Relaxed structures from a DFT study of one added water molecule (whole or as two hydroxyls) in amorphous InGaZnO4 (cooled at 3 K/ps)

They can include metastable forms and reference structures, such as a clean host or a free molecule. Learned potentials proposed many of the starting structures, and made any amorphous part.

A periodic cell (Ga24H2In24O97Zn24), relaxed in r2SCAN:
171
Lattice="12.899 0 0 0 12.899 0 0 0 12.899" pbc="T T T"
O 5.4 6.705 0.17
O 1.751 2.932 0.268
O 5.153 3.931 0.343
O 7.753 4.807 0.351
O 2.244 7.835 0.498
O 8.027 8.126 0.521
O 10.982 8.573 0.506
O 6.961 1.599 0.628
O 0.163 5.249 0.805
Ga 9.612 7.34 0.847
O 8.642 10.961 0.759
Zn 2.072 0.956 1.03
O 3.317 10.398 1.048
Ga 6.163 5.318 1.125
In 4.357 8.382 1.117
Zn 1.456 9.678 1.103
Ga 5.26 1.136 1.154
Zn 3.46 3.568 1.181
In 8.514 0.184 1.264
In 9.695 4.35 1.285
In 12.794 3.264 1.381
Zn 10.35 10.162 1.382
O 5.283 12.204 1.534
Ga 11.59 0.159 1.677
In 1.726 6.221 1.754
O 3.705 1.768 1.912
Zn 7.567 9.553 1.854
O 0.185 1.256 2.028
O 10.163 1.252 2.073
O 9.619 6.357 2.421
Ga 3.734 11.578 2.399
O 2.893 4.734 2.522
O 5.784 9.155 2.512
O 11.255 11.449 2.505
O 11.331 3.961 2.73
O 2.212 12.546 2.699
O 3.374 7.413 2.801
O 8.572 3.657 2.903
O 6.081 5.628 2.892
O 9.246 9.404 2.983
O 1.219 9.678 2.99
O 8.082 12.271 3.161
O 0.7 6.839 3.449
O 5.71 1.512 3.47
Zn 11.941 5.601 3.55
Ga 1.077 0.775 3.663
Zn 10.118 2.449 3.666
In 7.993 5.538 3.746
Zn 7.191 2.626 3.912
In 4.143 5.728 3.902
Ga 2.016 8.242 3.901
Zn 6.309 12.561 3.873
Ga 3.932 2.036 4.04
O 1.996 2.273 4.035
Zn 9.996 8.008 4.043
In 9.698 11.233 4.026
O 4.626 11.356 4.029
Ga 5.106 9.462 4.179
O 12.716 12.643 4.513
In 0.157 10.505 4.564
O 4.184 3.711 4.827
O 11.269 6.842 4.937
O 3.496 8.95 4.872
O 8.691 1.996 5.041
O 11.092 9.922 5.049
O 11.453 2.123 5.146
O 8.487 7.034 5.072
O 7.253 4.175 5.218
O 0.053 4.592 5.176
Zn 1.954 3.836 5.273
O 6.435 9.346 5.412
Zn 3.375 12.004 5.461
O 2.424 5.827 5.576
O 5.227 6.354 5.597
O 0.998 8.598 5.578
O 3.715 0.959 5.656
Ga 11.586 0.436 5.82
In 0.366 6.616 5.827
O 6.905 12.516 5.76
O 9.937 12.461 5.796
Zn 5.586 4.299 6.025
Zn 6.769 7.51 5.997
O 1.631 11.247 5.972
Ga 8.395 0.58 6.137
Ga 11.758 3.625 6.122
Zn 9.892 6.43 6.343
Zn 8.458 3.459 6.54
O 10.164 4.501 6.552
In 2.61 9.409 6.756
In 6.228 10.887 6.784
Zn 11.106 9.469 6.907
O 4.179 10.964 6.918
O 1.961 3.013 7.109
In 3.733 6.069 7.162
Ga 3.133 1.626 7.3
O 12.365 0.359 7.463
O 7.917 1.58 7.661
O 10.339 7.755 7.704
O 7.352 7.283 7.817
O 12.17 3.388 7.925
O 5.334 4.794 7.851
O 0.135 6.249 7.902
O 3.552 7.943 7.878
In 0.899 11.838 7.944
O 12.513 10.166 8.015
O 4.618 2.227 8.217
O 7.603 10.398 8.173
H 9.236 10.937 8.302
Zn 6.154 1.113 8.435
O 10.011 10.356 8.414
O 8.283 4.225 8.466
In 1.041 4.416 8.497
O 2.684 0.224 8.553
Zn 10.448 4.223 8.604
O 2.304 10.397 8.68
Zn 11.947 1.637 8.807
In 8.666 8.554 8.771
Ga 3.95 11.405 8.79
O 5.677 12.221 8.8
O 2.982 5.066 8.91
Zn 11.735 7.132 9.048
In 6.785 5.718 9.055
Ga 4.335 3.767 9.224
Ga 8.351 2.584 9.345
O 10.143 2.206 9.403
O 5.025 9.846 9.367
Ga 4.178 8.263 9.565
Ga 11.51 10.478 9.6
Ga 6.621 10.698 9.727
O 10.777 5.488 10.043
O 6.88 1.879 10.221
O 11.431 8.708 10.237
O 0.166 11.611 10.165
O 5.342 7.042 10.251
O 3.173 2.81 10.513
O 5.666 4.356 10.477
O 0.541 4.211 10.554
O 8.034 6.584 10.557
O 7.854 9.343 10.552
O 12.375 1.482 10.654
O 2.68 8.377 10.653
In 1.808 10.3 10.746
In 3.244 0.771 10.784
O 3.519 11.551 10.765
O 10.411 11.135 11.03
Ga 9.206 5.352 11.13
O 8.762 3.551 11.162
O 6.793 11.569 11.364
Ga 0.084 0.015 11.527
Zn 7.076 0.524 11.547
In 10.462 1.84 11.535
Ga 2.002 3.787 11.537
O 0.132 7.041 11.504
Zn 4.642 5.637 11.556
Ga 1.947 7.104 11.72
In 6.766 7.915 11.747
H 10.792 11.757 11.689
In 12.078 5.175 11.806
Zn 8.638 10.722 11.761
Ga 12.1 8.597 11.945
In 6.792 3.269 12.011
O 2.76 5.462 11.952
O 8.969 0.564 12.112
O 1.77 0.179 12.196
O 4.823 0.655 12.185
O 0.504 9.866 12.34
O 5.345 9.318 12.418
In 4.898 11.321 12.444
O 10.179 5.92 12.64
O 11.168 3.361 12.832
O 11.642 12.81 12.764

A periodic cell (Ga24H2In24O97Zn24), relaxed in HSE06:
171
Lattice="12.899 0 0 0 12.899 0 0 0 12.899" pbc="T T T"
O 5.421 6.707 0.186
O 1.729 2.961 0.286
O 5.158 3.944 0.312
O 7.759 4.78 0.364
O 2.273 7.813 0.509
O 8.041 8.173 0.48
O 10.982 8.598 0.505
O 6.946 1.567 0.556
O 0.171 5.258 0.817
Ga 9.609 7.373 0.832
O 8.673 10.983 0.754
Ga 5.221 1.085 0.948
Zn 2.061 0.968 0.986
Ga 6.167 5.303 1.125
In 4.372 8.382 1.131
Zn 1.481 9.676 1.106
O 3.333 10.378 1.064
Zn 3.482 3.533 1.214
In 8.537 0.193 1.256
In 9.696 4.391 1.303
In 12.773 3.273 1.362
Zn 10.385 10.2 1.401
O 5.283 12.191 1.442
Ga 11.615 0.143 1.705
O 3.739 1.708 1.776
In 1.749 6.209 1.758
Zn 7.585 9.573 1.849
O 0.189 1.283 2.033
O 10.184 1.24 2.075
O 9.578 6.39 2.404
Ga 3.759 11.611 2.36
O 2.946 4.753 2.514
O 5.798 9.162 2.511
O 11.263 11.46 2.58
O 11.332 3.981 2.718
O 2.213 12.534 2.663
O 3.384 7.423 2.82
O 8.581 3.678 2.912
O 6.082 5.609 2.892
O 9.253 9.428 2.993
O 1.168 9.657 2.987
O 8.087 12.293 3.144
O 0.729 6.818 3.447
Ga 1.125 0.784 3.633
O 5.683 1.545 3.6
Zn 11.988 5.592 3.562
Zn 10.122 2.452 3.662
In 7.984 5.556 3.738
Zn 7.189 2.661 3.93
In 4.148 5.742 3.914
Ga 2.009 8.252 3.896
Zn 6.324 12.602 3.88
O 2.08 2.253 4.042
Zn 9.989 7.998 4.024
In 9.69 11.248 4.037
O 4.638 11.394 3.998
Ga 3.979 2.039 4.205
Ga 5.104 9.494 4.163
In 0.15 10.527 4.549
O 12.773 12.679 4.525
O 3.482 9.012 4.843
O 4.175 3.746 4.904
O 11.286 6.846 4.926
O 8.688 2.017 5.056
O 8.489 7.034 5.067
O 11.103 9.956 5.063
O 11.444 2.142 5.164
O 7.266 4.214 5.223
O 0.067 4.588 5.194
Zn 1.971 3.836 5.302
O 6.411 9.357 5.412
Zn 3.377 11.978 5.46
O 2.422 5.838 5.596
O 5.213 6.375 5.605
O 1.01 8.583 5.579
O 3.704 0.932 5.746
Ga 11.614 0.452 5.811
In 0.378 6.615 5.836
O 6.954 12.483 5.753
O 9.956 12.494 5.778
Zn 5.615 4.358 6.046
Zn 6.767 7.527 5.999
O 1.623 11.23 5.973
Ga 8.406 0.592 6.139
Ga 11.775 3.627 6.147
Zn 9.911 6.44 6.327
Zn 8.484 3.489 6.521
O 10.191 4.516 6.579
In 2.615 9.399 6.741
In 6.224 10.896 6.778
Zn 11.098 9.478 6.908
O 4.183 10.949 6.923
O 1.95 3.01 7.137
In 3.719 6.068 7.175
Ga 3.109 1.624 7.361
O 12.374 0.358 7.465
O 7.892 1.56 7.662
O 10.326 7.761 7.707
O 7.338 7.277 7.824
O 12.185 3.377 7.944
O 5.31 4.811 7.87
O 0.122 6.239 7.9
O 3.552 7.942 7.873
In 0.883 11.817 7.934
O 12.49 10.174 8.024
O 7.587 10.388 8.162
O 4.599 2.22 8.265
H 9.217 10.926 8.306
O 8.255 4.235 8.443
O 9.99 10.35 8.416
Zn 6.133 1.1 8.466
In 1.029 4.42 8.52
O 2.656 0.214 8.584
Zn 10.456 4.228 8.616
In 8.645 8.559 8.74
O 2.29 10.387 8.656
Zn 11.93 1.62 8.822
Ga 3.943 11.372 8.796
O 5.662 12.198 8.799
O 2.963 5.061 8.908
Zn 11.725 7.141 9.046
In 6.769 5.718 9.063
Ga 4.314 3.771 9.244
Ga 8.327 2.592 9.287
O 10.123 2.253 9.359
O 5.015 9.831 9.386
Ga 4.168 8.246 9.566
Ga 11.491 10.477 9.605
Ga 6.618 10.678 9.717
O 10.777 5.495 10.058
O 6.914 1.874 10.226
O 11.451 8.714 10.249
O 0.151 11.591 10.166
O 5.325 7.03 10.259
O 3.146 2.805 10.522
O 5.664 4.343 10.476
O 7.842 9.307 10.528
O 0.522 4.196 10.574
O 7.999 6.549 10.579
O 2.659 8.361 10.632
In 3.196 0.754 10.736
O 12.261 1.418 10.695
In 1.782 10.273 10.712
O 3.475 11.518 10.758
O 10.376 11.149 11.007
Ga 9.212 5.365 11.139
O 8.767 3.567 11.151
O 6.817 11.545 11.346
Zn 7.166 0.489 11.509
In 10.396 1.952 11.491
O 0.137 7.042 11.525
Ga 1.994 3.79 11.551
Zn 4.649 5.617 11.586
Ga 0.031 12.866 11.552
Ga 1.951 7.107 11.731
In 6.752 7.902 11.741
H 10.769 11.719 11.701
In 12.084 5.195 11.822
Zn 8.636 10.649 11.768
O 2.755 5.463 11.934
O 4.823 0.599 12.046
In 6.802 3.272 11.996
Ga 12.111 8.599 11.955
O 1.734 0.226 12.146
O 9.029 0.603 12.134
O 0.539 9.833 12.331
O 5.336 9.297 12.41
In 4.891 11.286 12.381
O 10.176 5.941 12.645
O 11.15 3.395 12.834
O 11.71 12.578 12.855

A periodic cell (Ga24H2In24O97Zn24), relaxed in r2SCAN:
171
Lattice="12.899 0 0 0 12.899 0 0 0 12.899" pbc="T T T"
O 11.242 3.422 0.017
O 5.225 3.805 0.226
O 7.862 4.62 0.238
O 5.449 6.611 0.21
O 1.795 2.875 0.275
O 2.292 7.799 0.511
O 8.065 8.164 0.501
O 11.011 8.608 0.531
O 0.253 5.264 0.771
O 8.691 10.977 0.757
Ga 9.639 7.387 0.899
Ga 6.259 5.132 1.039
Zn 2.081 0.893 1.054
O 6.921 1.691 1.126
Zn 3.551 3.496 1.142
O 3.357 10.334 1.118
In 4.41 8.367 1.165
Zn 1.522 9.627 1.164
Ga 5.227 1.076 1.282
In 8.437 0.177 1.362
In 12.888 3.295 1.429
In 9.78 4.36 1.367
Zn 10.404 10.211 1.434
O 5.332 12.139 1.625
Ga 11.572 0.185 1.736
In 1.776 6.214 1.788
Zn 7.596 9.568 1.895
O 0.206 1.255 2.044
O 3.672 1.735 2.018
O 10.132 1.225 2.169
Ga 3.751 11.523 2.446
O 2.955 4.69 2.453
O 9.613 6.371 2.454
O 5.84 9.08 2.612
O 11.327 11.46 2.558
O 11.419 3.976 2.789
O 6.114 5.447 2.817
O 2.218 12.495 2.784
O 8.623 3.666 2.949
O 3.405 7.374 2.853
O 9.308 9.356 2.943
O 1.294 9.595 3.046
O 8.064 12.108 3.205
O 0.729 6.77 3.5
Ga 1.095 0.807 3.684
O 5.647 1.435 3.672
Zn 10.11 2.42 3.724
Zn 12.002 5.571 3.681
Zn 7.166 2.586 3.849
In 7.973 5.505 3.774
In 4.189 5.634 3.858
Zn 10.024 7.941 3.983
Ga 2.025 8.155 4.004
Zn 6.317 12.502 3.956
Ga 3.878 2.002 4.116
O 1.952 2.331 4.062
In 9.712 11.149 4.136
O 4.602 11.289 4.108
Ga 5.088 9.408 4.247
In 0.238 10.589 4.488
O 12.756 12.704 4.568
O 4.126 3.684 4.886
O 8.63 1.924 5.003
O 11.26 6.865 5.021
O 8.425 7.052 5.045
O 3.497 8.876 4.961
O 11.278 9.904 4.96
O 11.382 2.15 5.239
O 7.222 4.132 5.22
O 0.01 4.58 5.348
Zn 1.917 3.809 5.382
Zn 3.316 11.953 5.514
O 2.37 5.789 5.648
O 5.185 6.275 5.586
O 6.354 9.255 5.573
H 7.907 9.508 5.552
O 3.555 0.918 5.717
O 1 8.539 5.684
O 8.804 9.893 5.821
O 6.947 12.393 5.828
O 9.992 12.477 5.847
Ga 11.618 0.46 5.884
Zn 5.565 4.208 6.048
In 0.347 6.596 5.963
Zn 6.704 7.361 6.045
O 1.565 11.186 6.073
Ga 8.404 0.533 6.152
Ga 11.662 3.628 6.236
Zn 9.8 6.53 6.358
Zn 8.434 3.392 6.517
O 10.081 4.591 6.513
H 8.613 10.308 6.697
In 2.599 9.358 6.832
Zn 11.056 9.386 6.754
In 6.17 10.869 6.934
O 4.107 10.92 6.989
O 1.842 2.934 7.201
In 3.711 6.014 7.193
Ga 3.048 1.557 7.395
O 12.476 0.505 7.492
O 7.915 1.603 7.62
O 7.418 7.005 7.796
O 10.292 7.878 7.792
O 5.3 4.723 7.856
O 3.551 7.887 7.944
O 0.016 6.233 8.024
O 11.846 10.569 8.016
In 0.763 11.801 8.015
O 11.914 3.407 8.089
O 7.745 10.248 8.195
O 4.587 2.132 8.261
O 8.384 4.137 8.485
Zn 10.357 4.609 8.543
O 2.653 0.146 8.643
Zn 6.18 1.091 8.55
In 0.944 4.356 8.559
O 5.729 12.131 8.729
O 2.155 10.366 8.754
Ga 3.909 11.392 8.842
Zn 11.773 1.585 8.905
O 2.927 4.979 8.899
In 8.533 8.331 8.878
In 6.765 5.525 9.13
Ga 4.296 3.691 9.242
Zn 11.712 7.237 9.197
Ga 8.498 2.496 9.344
O 5.064 9.799 9.352
O 9.944 1.384 9.645
Ga 4.209 8.211 9.622
Ga 6.692 10.637 9.741
Ga 11.272 10.69 9.754
O 10.725 5.633 10.118
O 7.126 1.598 10.245
O 5.33 6.936 10.291
O 11.356 8.893 10.334
O 0.046 11.569 10.254
O 5.715 4.148 10.444
O 3.103 2.76 10.521
O 9.783 11.388 10.511
O 0.509 4.245 10.611
O 8.014 6.507 10.575
O 7.78 9.201 10.594
Zn 8.468 0.03 10.692
O 12.47 1.551 10.701
O 2.729 8.413 10.723
O 3.601 11.539 10.785
In 3.205 0.746 10.894
In 1.837 10.348 10.864
O 8.968 3.477 11.063
Ga 9.141 5.291 11.287
O 6.971 11.643 11.266
O 0.154 7.108 11.441
Ga 0.014 0.014 11.576
Ga 1.979 3.777 11.561
Zn 4.728 5.39 11.614
In 10.586 1.84 11.705
Ga 1.994 7.081 11.725
In 12.07 5.24 11.84
In 6.716 7.809 11.806
Zn 8.645 10.472 11.837
O 2.8 5.432 11.919
Ga 12.146 8.644 11.989
In 7.067 2.719 12.119
O 1.719 0.036 12.245
O 4.707 0.652 12.366
O 8.806 1.011 12.358
O 0.536 9.895 12.432
In 5.128 11.41 12.432
O 5.447 9.359 12.506
O 10.192 5.944 12.712
O 11.557 0.052 12.801

A periodic cell (Ga24H2In24O97Zn24), relaxed in HSE06:
171
Lattice="12.899 0 0 0 12.899 0 0 0 12.899" pbc="T T T"
O 11.235 3.429 0.014
O 5.248 3.797 0.219
O 5.471 6.61 0.215
O 1.791 2.892 0.278
O 7.876 4.595 0.266
O 2.314 7.777 0.516
O 8.078 8.192 0.465
O 11.007 8.613 0.522
O 8.694 10.988 0.748
O 0.266 5.259 0.772
Ga 9.635 7.392 0.875
Zn 2.08 0.914 1.049
Ga 6.267 5.123 1.036
O 6.916 1.651 1.104
Zn 3.564 3.489 1.14
Ga 5.216 1.056 1.206
In 4.423 8.364 1.178
Zn 1.534 9.611 1.173
O 3.361 10.297 1.165
In 8.447 0.171 1.364
In 12.876 3.297 1.409
In 9.783 4.374 1.377
Zn 10.4 10.216 1.438
O 5.314 12.13 1.575
Ga 11.573 0.197 1.739
In 1.786 6.208 1.79
Zn 7.605 9.57 1.889
O 0.203 1.273 2.049
O 3.7 1.725 1.992
O 10.128 1.223 2.174
O 2.996 4.714 2.43
O 9.58 6.387 2.435
Ga 3.761 11.532 2.439
O 5.848 9.075 2.617
O 11.311 11.478 2.558
O 11.424 3.991 2.769
O 6.124 5.443 2.813
O 2.228 12.501 2.772
O 3.41 7.378 2.866
O 8.635 3.677 2.961
O 9.313 9.368 2.95
O 1.242 9.577 3.053
O 8.072 12.116 3.205
O 0.754 6.754 3.498
Ga 1.111 0.811 3.67
O 5.652 1.449 3.714
Zn 10.104 2.417 3.73
Zn 12.032 5.563 3.689
In 7.965 5.498 3.773
In 4.204 5.639 3.846
Zn 7.17 2.6 3.881
Zn 9.995 7.91 3.955
Ga 2.021 8.16 4.002
Zn 6.333 12.525 3.971
Ga 3.894 2.005 4.136
O 1.979 2.323 4.058
In 9.716 11.157 4.135
O 4.617 11.306 4.096
Ga 5.09 9.425 4.24
In 0.24 10.597 4.496
O 12.781 12.713 4.57
O 4.125 3.697 4.881
O 3.487 8.919 4.941
O 8.632 1.938 5.031
O 11.271 6.875 5.007
O 8.422 7.032 5.044
O 11.285 9.953 4.985
O 11.381 2.155 5.249
O 7.225 4.148 5.235
Zn 1.923 3.799 5.396
O 0.005 4.579 5.353
H 7.897 9.528 5.543
Zn 3.322 11.949 5.515
O 5.166 6.287 5.577
O 6.346 9.268 5.573
O 3.545 0.916 5.729
O 2.357 5.776 5.682
O 1.018 8.516 5.694
O 8.79 9.908 5.812
O 6.964 12.391 5.841
O 9.996 12.495 5.834
Ga 11.628 0.462 5.875
Zn 5.559 4.233 6.043
In 0.355 6.587 5.972
Zn 6.695 7.367 6.041
O 1.564 11.175 6.074
Ga 8.411 0.54 6.168
Ga 11.662 3.629 6.245
Zn 9.824 6.532 6.341
Zn 8.435 3.403 6.533
O 10.09 4.597 6.533
H 8.596 10.313 6.687
In 2.606 9.354 6.823
Zn 11.043 9.409 6.767
In 6.162 10.882 6.927
O 4.108 10.915 6.992
O 1.834 2.925 7.216
In 3.703 6.018 7.198
Ga 3.045 1.555 7.406
O 12.469 0.482 7.49
O 7.914 1.596 7.639
O 7.378 7.005 7.807
O 10.266 7.889 7.795
O 5.285 4.739 7.852
O 3.551 7.888 7.938
O 12.895 6.219 8.019
O 11.849 10.57 8.037
In 0.757 11.786 8.006
O 11.919 3.398 8.091
O 7.724 10.244 8.181
O 4.582 2.136 8.265
O 8.384 4.132 8.501
O 2.654 0.14 8.647
Zn 6.173 1.092 8.578
In 0.937 4.357 8.565
Zn 10.363 4.593 8.557
O 2.145 10.364 8.739
O 5.718 12.125 8.728
In 8.496 8.335 8.845
Ga 3.901 11.386 8.843
Zn 11.767 1.573 8.902
O 2.912 4.972 8.885
In 6.75 5.52 9.136
Ga 4.28 3.694 9.238
Zn 11.695 7.238 9.193
Ga 8.491 2.492 9.356
O 5.048 9.802 9.361
Ga 4.199 8.211 9.619
O 9.939 1.391 9.658
Ga 6.68 10.629 9.728
Ga 11.283 10.684 9.772
O 10.728 5.632 10.127
O 7.129 1.607 10.27
O 5.323 6.951 10.297
O 11.391 8.892 10.341
O 0.052 11.565 10.267
O 5.689 4.164 10.424
O 3.088 2.748 10.516
O 9.787 11.37 10.516
O 0.506 4.247 10.614
O 7.991 6.48 10.59
O 7.766 9.183 10.568
Zn 8.481 0.026 10.71
O 12.456 1.541 10.699
O 2.709 8.399 10.706
In 1.826 10.326 10.841
O 3.572 11.524 10.784
In 3.19 0.736 10.877
O 8.969 3.48 11.072
O 6.97 11.626 11.25
Ga 9.151 5.292 11.28
O 0.16 7.098 11.471
Ga 0.018 0.016 11.578
Ga 1.978 3.775 11.556
Zn 4.734 5.394 11.619
In 10.595 1.843 11.707
Ga 1.999 7.074 11.732
In 12.076 5.242 11.848
In 6.707 7.811 11.798
Zn 8.634 10.451 11.829
O 2.803 5.427 11.901
Ga 12.161 8.637 11.998
In 7.115 2.712 12.143
O 1.718 0.068 12.239
O 4.706 0.623 12.313
O 8.828 1.016 12.369
O 0.56 9.876 12.428
In 5.126 11.395 12.399
O 5.436 9.354 12.508
O 10.192 5.94 12.711
O 11.574 0.068 12.81
